Relaxed structures from a DFT study of interstitial H near the interface of amorphous HfO2 on amorphous Al2O3

They can include metastable forms and reference structures, such as a clean host or a free molecule. Learned potentials proposed many of the starting structures, and made any amorphous part.

A periodic cell (Al52HHf40O158, net moment 1 μB), relaxed in r2SCAN:
251
Lattice="11 0 0 0 11 0 0 0 23.3476" pbc="T T T"
Al 1.28 1.472 0.027
O 0.775 4.493 0.141
Hf 0.045 6.54 0.213
Hf 4.692 2.298 0.449
Hf 1.286 9.418 0.432
O 3.766 5.424 0.481
O 2.459 0.153 0.649
O 9.698 3.044 0.56
O 7.194 7.245 0.579
Hf 8.171 1.839 0.84
Hf 4.401 9.99 1.027
O 1.743 7.458 1.135
O 10.116 8.268 1.149
Hf 8.056 8.944 1.097
O 4.416 7.829 1.293
O 8.622 10.992 1.479
O 7.479 4.932 1.582
O 1.002 1.934 1.74
O 6.314 9.844 1.754
O 5.061 3.776 1.937
Hf 5.276 5.831 1.905
O 4.431 1.236 2.049
O 10.176 5.653 1.997
Hf 0.08 3.773 2.177
O 1.059 9.683 2.486
O 7.072 1.779 2.633
Hf 2.42 0.738 2.845
O 3.634 10.055 2.913
O 1.657 4.404 3.045
Hf 2.817 8.134 2.981
Hf 10.655 8.233 3.163
O 8.417 9.013 3.163
Hf 8.402 5.249 3.32
O 3.839 6.351 3.282
Hf 7.349 10.88 3.356
O 9.542 3.486 3.547
O 6.585 6.462 3.479
Hf 5.282 2.68 3.671
O 1.178 7.098 3.696
O 3.473 1.902 4.177
O 9.382 6.933 4.201
O 7.075 3.967 4.342
O 8.935 0.537 4.487
O 1.25 0.868 4.472
O 4.489 4.313 4.555
Hf 2.543 5.287 4.571
Hf 7.42 7.931 4.734
O 6.321 9.752 4.71
Hf 8.372 2.494 5.046
O 3.123 8.476 4.973
O 10.748 9.127 4.972
O 6.416 1.569 5.154
Hf 10.743 0.085 5.481
O 1.883 3.586 5.572
Hf 5.667 5.572 5.668
O 7.694 6.068 5.785
O 5.698 7.598 5.842
Hf 4.555 9.295 5.957
O 4.119 0.281 6.075
Hf 2.588 1.684 6.109
O 10.015 5.107 6.145
O 1.275 6.099 6.071
Hf 10.469 7.207 6.115
O 10.25 2.07 6.171
O 8.54 8.62 6.218
O 3.768 5.868 6.484
O 1.381 0.043 6.847
O 8.074 3.179 6.902
O 4.31 2.836 6.983
Hf 0.614 4.171 7.011
Hf 5.615 1.242 7.162
O 0.861 8.229 7.34
O 9.868 10.624 7.407
O 7.694 0.825 7.495
O 6.24 5.017 7.545
Hf 8.382 5.113 7.494
Hf 2.515 6.984 7.648
Hf 7.877 9.838 7.585
O 5.836 10.125 7.665
O 1.568 2.462 7.838
O 3.66 8.719 7.821
O 9.532 6.945 7.876
Hf 9.391 1.806 8.069
O 10.038 3.809 8.417
O 1.461 5.367 8.416
Hf 0.615 9.959 8.367
Hf 4.836 4.037 8.615
O 3.831 0.803 8.652
O 5.964 2.364 8.908
O 4.085 5.911 9.3
O 10.968 0.836 9.367
O 8.37 9.261 9.379
Hf 4.261 9.94 9.391
Hf 2.191 1.672 9.603
O 8.352 5.481 9.554
O 3.147 3.531 9.696
O 2.102 10.351 9.752
O 2.205 7.335 9.939
Hf 9.411 7.344 9.875
O 10.964 8.698 9.932
O 8.821 2.184 9.99
O 5.78 8.458 9.998
Hf 2.15 5.253 10.295
O 5.844 10.954 10.399
Hf 9.562 4.051 10.505
O 0.751 3.797 10.551
O 5.603 3.994 10.781
Hf 5.601 1.904 10.861
Hf 4.523 7.146 10.852
O 10.521 6.059 11.005
Hf 7.221 9.61 11.063
O 3.717 1.509 11.235
O 3.634 8.969 11.227
Hf 10.175 0.837 11.28
Hf 1.516 8.898 11.336
O 8.356 7.877 11.503
O 1.273 1.451 11.578
O 8.235 0.269 11.774
O 8.24 4.439 12.048
Al 6.506 4.759 12.041
O 3.202 5.96 12.009
O 6.123 6.5 12.024
O 10.141 2.684 12.112
O 10.971 10.123 12.106
Al 0.848 3.173 12.211
Al 2.739 1.217 12.709
O 6.472 2.085 12.691
Al 10.736 6.28 12.762
O 1.109 7.456 12.833
Al 7.464 7.331 12.973
O 6.805 9.095 13.005
O 0.616 4.77 13.092
O 2.126 10.467 13.211
Al 8.121 1.335 13.322
O 2.231 2.916 13.34
O 4.246 0.654 13.645
O 9.059 6.34 13.57
Al 2.73 6.631 13.609
O 9.811 0.721 13.701
O 6.576 4.595 13.842
Al 0.335 10.67 13.861
Al 8.365 4.537 13.953
O 3.54 8.208 14.004
Al 5.627 1.554 14.183
O 8.628 2.808 14.303
Al 3.572 10.03 14.253
O 7.02 0.484 14.531
O 4.367 5.874 14.498
Al 1.523 4.086 14.643
O 6.749 7.291 14.743
Al 6.834 9.723 14.664
O 0.87 1.196 14.886
Al 10.222 2.107 14.908
O 1.945 5.837 15.041
Al 4.898 7.539 15.015
Al 5.387 4.614 15.115
O 10.825 9.633 15.207
O 10.847 3.792 15.336
O 5.183 9.51 15.31
O 5.238 2.808 15.391
O 8.231 9.172 15.607
O 8.434 5.18 15.795
O 3.074 10.813 15.779
Al 8.217 7.29 15.866
Al 2.2 1.342 16.032
O 2.421 3.19 15.956
O 9.988 7.062 16.201
O 9.672 1.207 16.332
Al 9.339 10.408 16.334
Al 10.258 5.163 16.407
Al 0.057 8.443 16.486
O 4.327 7.365 16.688
Al 2.293 6.264 16.763
O 5.869 4.86 16.874
Al 4.371 10.306 16.986
O 1.631 7.914 17.118
Al 5.529 2.41 17.156
O 5.289 0.747 17.324
Al 7.652 4.645 17.323
O 0.755 5.484 17.305
O 7.275 2.836 17.406
O 7.382 7.17 17.475
Al 8.549 1.64 17.58
O 10.354 9.681 17.631
O 8.033 10.971 17.603
Al 2.547 3.421 17.725
O 2.499 1.571 17.757
O 3.222 5.186 17.841
Al 5.645 7.647 17.806
O 9.641 4.339 17.929
O 5.556 9.361 18.048
O 2.956 10.062 18.177
O 4.386 3.171 18.421
Al 4.922 5.017 18.421
Al 2.13 8.635 18.654
Al 6.926 10.239 18.716
O 1.235 3.549 18.93
Al 0.192 5.063 18.975
O 9.222 2.015 19.149
O 7.675 5.121 19.055
Al 2.637 0.487 19.196
O 5.352 6.597 19.155
Al 10.7 10.362 19.239
Al 8.06 6.964 19.251
O 0.835 0.676 19.533
O 9.792 6.775 19.466
O 7.754 8.862 19.494
Al 8.859 3.819 19.569
O 0.703 8.978 19.66
O 1.178 6.251 19.897
O 3.103 7.92 19.895
O 6.762 0.429 20.096
Al 0.725 2.393 20.169
O 5.417 4.455 20.214
Al 4.048 3.276 20.302
O 2.693 2.021 20.368
Al 0.04 7.522 20.427
O 9.509 10.768 20.444
O 10.385 4.053 20.516
O 3.749 10.718 20.521
Al 8.322 1.257 20.562
Al 2.739 6.313 20.746
O 7.868 3.027 20.83
Al 5.771 6.098 20.969
O 7.306 6.993 20.967
O 3.031 4.527 21.069
Al 3.988 8.902 21.105
Al 5.312 0.297 21.244
Al 7.296 8.731 21.202
H 2.86 1.67 21.257
O 5.071 2.24 21.323
O 5.683 9.395 21.412
Al 6.412 3.47 21.62
O 4.355 6.958 21.684
O 0.471 2.345 21.949
O 0.007 8.013 22.121
Al 9.607 10.627 22.207
O 8.551 1.034 22.331
Al 10.393 3.822 22.404
O 6.433 5.08 22.365
O 1.953 6.321 22.362
O 8.393 9.343 22.448
O 9.442 5.444 22.68
O 3.1 8.941 22.688
Al 2.513 4.545 22.858
O 5.08 0.389 23.011
O 0.15 10.94 22.978
O 2.824 2.747 23.149
O 6.618 2.68 23.256
Al 7.79 5.684 23.341
Al 3.313 7.137 23.332

A periodic cell (Al52HHf40O158, charge -1), relaxed in r2SCAN:
251
Lattice="11 0 0 0 11 0 0 0 23.3476" pbc="T T T"
Al 3.33 7.204 0.022
O 0.756 4.594 0.128
Al 7.701 5.671 0.071
Hf 0.01 6.626 0.057
Hf 1.251 9.559 0.323
Hf 4.706 2.301 0.433
O 2.466 0.236 0.534
O 9.727 3.016 0.529
O 3.744 5.498 0.548
O 7.017 7.216 0.662
Hf 8.205 1.801 0.805
Hf 4.506 10.032 0.999
O 1.718 7.64 1.146
O 9.931 8.127 1.135
Hf 8.015 8.899 1.096
O 4.396 7.858 1.375
O 8.574 10.936 1.489
O 1.026 1.986 1.702
O 7.399 4.949 1.669
O 6.287 9.819 1.842
O 5.039 3.752 1.948
Hf 5.332 5.838 1.885
O 4.44 1.152 2.017
Hf 0.057 3.828 2.139
O 10.139 5.639 2.073
O 0.81 9.835 2.332
O 7.098 1.762 2.636
O 3.377 9.96 2.654
Hf 2.356 0.776 2.76
O 1.648 4.41 3.054
Hf 2.869 8.009 3.056
Hf 10.656 8.252 3.077
O 8.42 9.001 3.169
O 3.889 6.296 3.344
Hf 8.436 5.25 3.365
Hf 7.384 10.876 3.371
O 9.542 3.462 3.544
O 6.569 6.458 3.544
Hf 5.307 2.642 3.657
O 1.185 7.139 3.705
O 3.491 1.842 4.143
O 9.408 6.957 4.211
O 7.074 3.943 4.368
O 8.968 0.521 4.495
O 1.268 0.845 4.451
O 4.506 4.237 4.597
Hf 2.591 5.168 4.596
Hf 7.462 7.924 4.749
O 6.354 9.737 4.746
O 3.217 8.525 4.95
O 10.776 9.111 4.935
Hf 8.398 2.479 5.042
O 6.448 1.533 5.155
Hf 10.773 0.05 5.463
O 1.904 3.512 5.574
Hf 5.714 5.547 5.637
O 7.751 6.026 5.756
O 5.766 7.576 5.912
Hf 4.636 9.268 6.022
O 4.166 0.251 6.085
Hf 2.617 1.62 6.093
O 10.062 5.071 6.115
O 1.331 6.05 6.061
Hf 10.533 7.182 6.072
O 10.289 2.05 6.171
O 8.586 8.594 6.237
O 3.816 5.844 6.49
O 1.417 0 6.827
O 8.113 3.156 6.903
O 4.334 2.804 6.988
Hf 0.64 4.128 7.014
Hf 5.651 1.23 7.17
O 0.921 8.203 7.316
O 9.906 10.601 7.403
O 7.732 0.808 7.501
O 6.283 4.99 7.521
Hf 8.429 5.091 7.476
Hf 7.917 9.822 7.585
Hf 2.557 6.94 7.666
O 5.875 10.114 7.693
O 1.596 2.416 7.835
O 3.695 8.687 7.847
O 9.605 6.905 7.854
Hf 9.436 1.778 8.063
O 10.073 3.791 8.412
O 1.494 5.327 8.417
Hf 0.651 9.925 8.363
Hf 4.869 4.025 8.598
O 3.862 0.785 8.671
O 5.996 2.352 8.91
O 4.11 5.892 9.294
O 10.996 0.802 9.368
O 8.397 9.23 9.372
Hf 4.282 9.924 9.417
O 8.379 5.464 9.534
Hf 2.206 1.65 9.613
O 3.183 3.504 9.689
O 2.126 10.329 9.751
O 2.232 7.3 9.946
Hf 9.439 7.313 9.857
O 10.995 8.666 9.919
O 8.861 2.163 9.982
O 5.796 8.441 10.009
Hf 2.177 5.218 10.304
O 5.859 10.936 10.421
O 0.784 3.756 10.546
Hf 9.579 4.029 10.507
O 5.614 3.981 10.776
Hf 5.591 1.89 10.861
Hf 4.535 7.125 10.86
O 10.544 6.026 10.994
Hf 7.247 9.586 11.063
O 3.647 8.948 11.235
Hf 10.188 0.823 11.287
O 3.714 1.481 11.25
Hf 1.528 8.876 11.355
O 8.379 7.847 11.488
O 1.279 1.423 11.589
O 8.245 0.256 11.76
O 8.244 4.41 12.032
Al 6.513 4.74 12.041
O 3.223 5.929 12.013
O 6.142 6.485 12.018
O 10.159 2.676 12.111
O 10.973 10.093 12.101
Al 0.867 3.151 12.219
Al 2.737 1.187 12.73
O 6.459 2.056 12.687
Al 10.754 6.251 12.757
O 1.122 7.429 12.825
Al 7.491 7.308 12.971
O 6.844 9.076 12.999
O 0.648 4.752 13.082
O 2.127 10.426 13.203
Al 8.114 1.309 13.318
O 2.244 2.89 13.349
O 9.077 6.306 13.542
Al 2.757 6.586 13.632
O 4.235 0.63 13.665
O 9.814 0.702 13.68
O 6.578 4.578 13.834
Al 0.333 10.639 13.868
Al 8.367 4.519 13.957
O 3.544 8.176 14
Al 5.62 1.531 14.194
O 8.623 2.784 14.286
Al 3.572 9.995 14.266
O 7.018 0.459 14.52
O 4.377 5.858 14.496
Al 1.526 4.055 14.665
O 6.763 7.279 14.735
Al 6.838 9.696 14.668
O 0.869 1.169 14.87
Al 10.217 2.085 14.901
Al 4.907 7.525 15.028
Al 5.4 4.604 15.127
O 1.945 5.805 15.059
O 10.826 9.605 15.214
O 10.831 3.776 15.313
O 5.183 9.484 15.289
O 5.231 2.8 15.379
O 8.231 9.158 15.618
O 8.414 5.176 15.772
O 3.044 10.754 15.786
Al 8.211 7.275 15.888
Al 2.185 1.302 16.044
O 2.394 3.157 15.98
O 9.983 7.048 16.193
O 9.66 1.189 16.321
Al 10.23 5.134 16.413
Al 9.336 10.389 16.358
Al 0.061 8.422 16.512
O 4.358 7.363 16.695
Al 2.234 6.213 16.803
O 5.878 4.869 16.874
Al 4.342 10.264 17.01
Al 5.507 2.379 17.149
O 1.639 7.89 17.136
O 5.269 0.713 17.27
Al 7.663 4.614 17.33
O 0.701 5.458 17.327
O 7.248 2.808 17.373
O 7.39 7.158 17.496
Al 8.537 1.635 17.576
O 10.367 9.675 17.64
O 8.028 10.957 17.602
O 2.469 1.523 17.752
Al 2.533 3.363 17.776
O 3.207 5.146 17.838
Al 5.65 7.617 17.836
O 9.55 4.299 17.878
O 5.564 9.339 18.056
O 2.961 10.041 18.215
O 4.41 3.147 18.4
Al 4.91 4.962 18.428
Al 2.131 8.602 18.697
Al 6.931 10.22 18.722
O 1.17 3.553 18.95
Al 0.177 5.103 19.046
O 9.173 2.013 19.147
O 7.656 5.109 19.07
O 5.318 6.554 19.171
Al 2.707 0.491 19.262
Al 8.104 6.938 19.26
Al 10.737 10.328 19.261
O 9.845 6.821 19.434
O 7.747 8.841 19.505
O 0.883 0.61 19.588
Al 8.847 3.807 19.579
O 0.701 8.93 19.682
O 1.283 6.31 19.812
O 3.153 7.962 19.947
O 6.759 0.428 20.085
Al 1.015 2.309 20.199
O 5.4 4.412 20.244
O 2.771 2.003 20.279
Al 4.002 3.216 20.396
O 9.505 10.742 20.428
O 10.273 4.251 20.525
O 3.836 10.67 20.538
Al 8.331 1.241 20.562
Al 0.084 7.484 20.553
Al 2.782 6.346 20.753
O 7.889 3.012 20.882
Al 5.763 6.076 20.971
O 7.313 6.957 20.973
O 3.037 4.564 21.127
Al 4.048 8.918 21.146
Al 7.306 8.695 21.206
Al 5.342 0.318 21.259
O 5.098 2.241 21.423
O 5.736 9.392 21.507
Al 6.425 3.473 21.643
H 10.793 6.257 21.624
O 4.398 6.993 21.726
O 0.503 2.474 21.903
O 0.168 8.448 22.218
Al 9.629 10.559 22.178
O 8.513 0.945 22.33
Al 10.36 3.912 22.355
O 6.37 5.077 22.412
O 1.997 6.452 22.373
O 8.413 9.266 22.459
O 3.199 9.018 22.792
Al 2.513 4.617 22.893
O 9.316 5.414 22.859
O 0.104 0.082 22.976
O 5.215 0.397 23.041
O 2.845 2.855 23.234
Al 1.329 1.597 23.299
O 6.658 2.717 23.311

A periodic cell (Al52HHf40O158, net moment 1 μB), relaxed in r2SCAN:
251
Lattice="11 0 0 0 11 0 0 0 23.3476" pbc="T T T"
Al 7.82 5.735 0.016
Al 3.322 7.165 -0.002
O 0.756 4.507 0.145
Hf 0.071 6.55 0.246
Hf 1.198 9.49 0.342
Hf 4.687 2.319 0.402
O 2.417 0.152 0.54
O 9.669 3.087 0.51
O 3.744 5.436 0.536
O 7.14 7.252 0.656
Hf 8.173 1.845 0.808
Hf 4.523 9.995 0.956
O 10.079 8.24 1.145
Hf 8.083 8.949 1.081
O 1.772 7.596 1.156
O 4.439 7.812 1.312
O 8.611 10.983 1.473
O 7.5 4.968 1.606
O 0.977 1.922 1.684
O 6.325 9.833 1.78
Hf 5.396 5.841 1.894
O 4.397 1.188 2.009
O 5.083 3.785 1.969
O 10.206 5.647 2.022
Hf 0.082 3.763 2.15
O 0.912 9.83 2.361
O 7.068 1.761 2.621
O 3.467 9.94 2.65
Hf 2.363 0.726 2.754
O 1.657 4.401 3.041
Hf 2.897 8.007 3.062
Hf 10.668 8.319 3.151
O 8.444 9.022 3.163
O 3.911 6.29 3.323
Hf 8.452 5.252 3.353
Hf 7.388 10.888 3.365
O 9.554 3.472 3.535
O 6.601 6.456 3.501
Hf 5.281 2.63 3.647
O 1.189 7.166 3.691
O 3.474 1.833 4.144
O 9.423 6.956 4.192
O 7.094 3.964 4.344
O 1.26 0.848 4.441
O 8.962 0.546 4.489
O 4.506 4.23 4.609
Hf 2.599 5.163 4.603
Hf 7.46 7.931 4.74
O 6.35 9.743 4.713
O 3.202 8.53 4.952
O 10.773 9.147 4.975
Hf 8.381 2.498 5.053
O 6.444 1.555 5.151
Hf 10.768 0.1 5.483
O 1.897 3.518 5.568
Hf 5.707 5.546 5.648
O 7.741 6.045 5.755
O 5.75 7.579 5.861
O 1.318 6.055 6.045
Hf 4.63 9.278 6.016
O 4.168 0.257 6.074
Hf 2.622 1.628 6.098
O 10.045 5.082 6.124
Hf 10.519 7.179 6.094
O 10.279 2.077 6.18
O 8.575 8.607 6.223
O 3.804 5.863 6.466
O 1.411 0.017 6.832
O 8.093 3.17 6.909
O 4.33 2.812 6.995
Hf 0.627 4.128 7.013
Hf 5.644 1.236 7.176
O 0.907 8.206 7.32
O 9.897 10.618 7.41
O 7.724 0.819 7.5
O 6.267 5.003 7.526
Hf 8.414 5.104 7.488
Hf 7.917 9.832 7.586
Hf 2.545 6.951 7.658
O 5.875 10.112 7.677
O 1.588 2.428 7.832
O 3.691 8.693 7.834
O 9.581 6.921 7.861
Hf 9.42 1.794 8.082
O 10.058 3.804 8.418
O 1.483 5.335 8.403
Hf 0.639 9.934 8.366
Hf 4.863 4.026 8.619
O 3.852 0.783 8.653
O 5.99 2.352 8.918
O 4.105 5.899 9.29
O 10.985 0.817 9.37
O 8.387 9.242 9.375
Hf 4.272 9.925 9.414
O 8.363 5.476 9.54
Hf 2.204 1.654 9.607
O 3.166 3.515 9.681
O 2.116 10.338 9.748
O 2.216 7.311 9.926
Hf 9.421 7.327 9.868
O 10.981 8.679 9.92
O 8.844 2.177 9.991
O 5.787 8.447 10.006
Hf 2.167 5.232 10.293
O 5.848 10.94 10.408
Hf 9.567 4.047 10.52
O 0.765 3.789 10.556
O 5.604 3.982 10.781
Hf 5.6 1.89 10.87
Hf 4.53 7.13 10.859
O 10.517 6.045 11.009
Hf 7.236 9.599 11.065
O 3.715 1.496 11.235
O 3.634 8.952 11.229
Hf 10.182 0.836 11.291
Hf 1.517 8.883 11.35
O 8.361 7.86 11.493
O 1.278 1.445 11.582
O 8.236 0.266 11.766
O 8.233 4.426 12.048
O 3.2 5.945 12.003
O 6.126 6.484 12.024
O 10.153 2.689 12.116
Al 6.498 4.739 12.056
O 10.973 10.11 12.099
Al 0.861 3.171 12.223
Al 2.738 1.207 12.718
O 6.467 2.074 12.694
Al 10.733 6.268 12.77
O 1.105 7.443 12.826
Al 7.469 7.317 12.971
O 6.816 9.084 12.995
O 0.627 4.767 13.101
O 2.124 10.449 13.205
Al 8.116 1.32 13.327
O 2.24 2.91 13.352
O 4.248 0.634 13.632
O 9.054 6.328 13.561
Al 2.729 6.601 13.621
O 9.812 0.715 13.686
O 6.561 4.57 13.852
Al 0.333 10.658 13.866
Al 8.353 4.528 13.972
O 3.532 8.188 13.988
Al 5.62 1.539 14.187
O 8.623 2.795 14.297
Al 3.574 10.012 14.251
O 7.012 0.464 14.526
O 4.356 5.849 14.476
Al 1.514 4.085 14.671
O 6.737 7.286 14.732
Al 6.823 9.699 14.663
O 0.867 1.194 14.87
Al 10.218 2.105 14.907
Al 4.882 7.516 15.009
Al 5.366 4.592 15.13
O 1.935 5.835 15.068
O 10.824 9.622 15.207
O 10.827 3.796 15.342
O 5.167 9.489 15.294
O 5.215 2.776 15.403
O 8.222 9.162 15.604
O 8.411 5.186 15.787
O 3.076 10.816 15.768
Al 8.203 7.28 15.868
Al 2.188 1.344 16.028
O 2.398 3.197 15.982
O 9.975 7.059 16.197
O 9.668 1.204 16.326
Al 9.318 10.404 16.341
Al 10.24 5.169 16.428
Al 0.048 8.436 16.498
O 4.286 7.326 16.672
Al 2.275 6.25 16.806
O 5.839 4.883 16.875
Al 4.335 10.294 16.995
O 1.616 7.91 17.149
Al 5.511 2.376 17.174
Al 7.625 4.662 17.328
O 0.723 5.489 17.346
O 5.319 0.698 17.379
O 7.249 2.844 17.365
O 7.353 7.157 17.465
Al 8.529 1.657 17.56
O 10.335 9.676 17.627
O 8.009 10.983 17.578
O 2.493 1.546 17.737
Al 2.526 3.385 17.777
Al 5.605 7.605 17.793
O 9.574 4.378 17.933
O 3.186 5.165 17.902
O 5.508 9.317 18.013
O 2.948 10.063 18.188
O 4.412 3.157 18.417
Al 4.898 4.971 18.455
Al 2.114 8.648 18.682
Al 6.838 10.282 18.652
O 1.15 3.528 18.941
Al 0.15 5.04 19.023
O 9.142 2.053 19.136
O 7.606 5.136 19.069
Al 2.685 0.501 19.239
O 5.314 6.578 19.162
Al 8.013 7 19.245
Al 10.687 10.365 19.227
O 0.854 0.623 19.535
O 9.732 6.893 19.489
O 7.654 8.899 19.46
Al 8.803 3.845 19.588
O 0.682 8.985 19.674
O 3.066 7.913 19.939
O 1.117 6.252 19.952
O 6.711 0.423 20.082
Al 0.991 2.291 20.192
O 2.745 1.983 20.281
O 5.338 4.448 20.287
Al 3.976 3.2 20.385
O 9.456 10.782 20.393
Al 8.263 1.283 20.528
O 10.251 4.245 20.544
Al 0.007 7.553 20.454
O 3.786 10.64 20.519
O 7.815 3.039 20.847
Al 2.694 6.3 20.764
Al 5.758 6.11 20.958
O 7.273 7.033 20.96
O 2.948 4.515 21.092
Al 3.99 8.893 21.128
Al 5.285 0.318 21.242
Al 7.264 8.767 21.173
O 5.085 2.218 21.379
O 5.669 9.386 21.541
Al 6.37 3.504 21.653
O 4.34 6.951 21.713
O 0.459 2.407 21.899
Al 9.55 10.64 22.138
O 0.086 8.085 22.166
O 8.484 1.022 22.309
Al 10.374 3.874 22.345
O 6.498 5.138 22.365
O 1.954 6.339 22.418
O 8.396 9.317 22.429
O 9.468 5.556 22.726
O 3.127 8.967 22.766
Al 2.488 4.532 22.869
O 0.085 10.959 22.897
O 5.156 0.411 23.025
H 4.655 4.345 23
O 2.781 2.768 23.218
Al 1.328 1.536 23.282
O 6.635 2.729 23.294
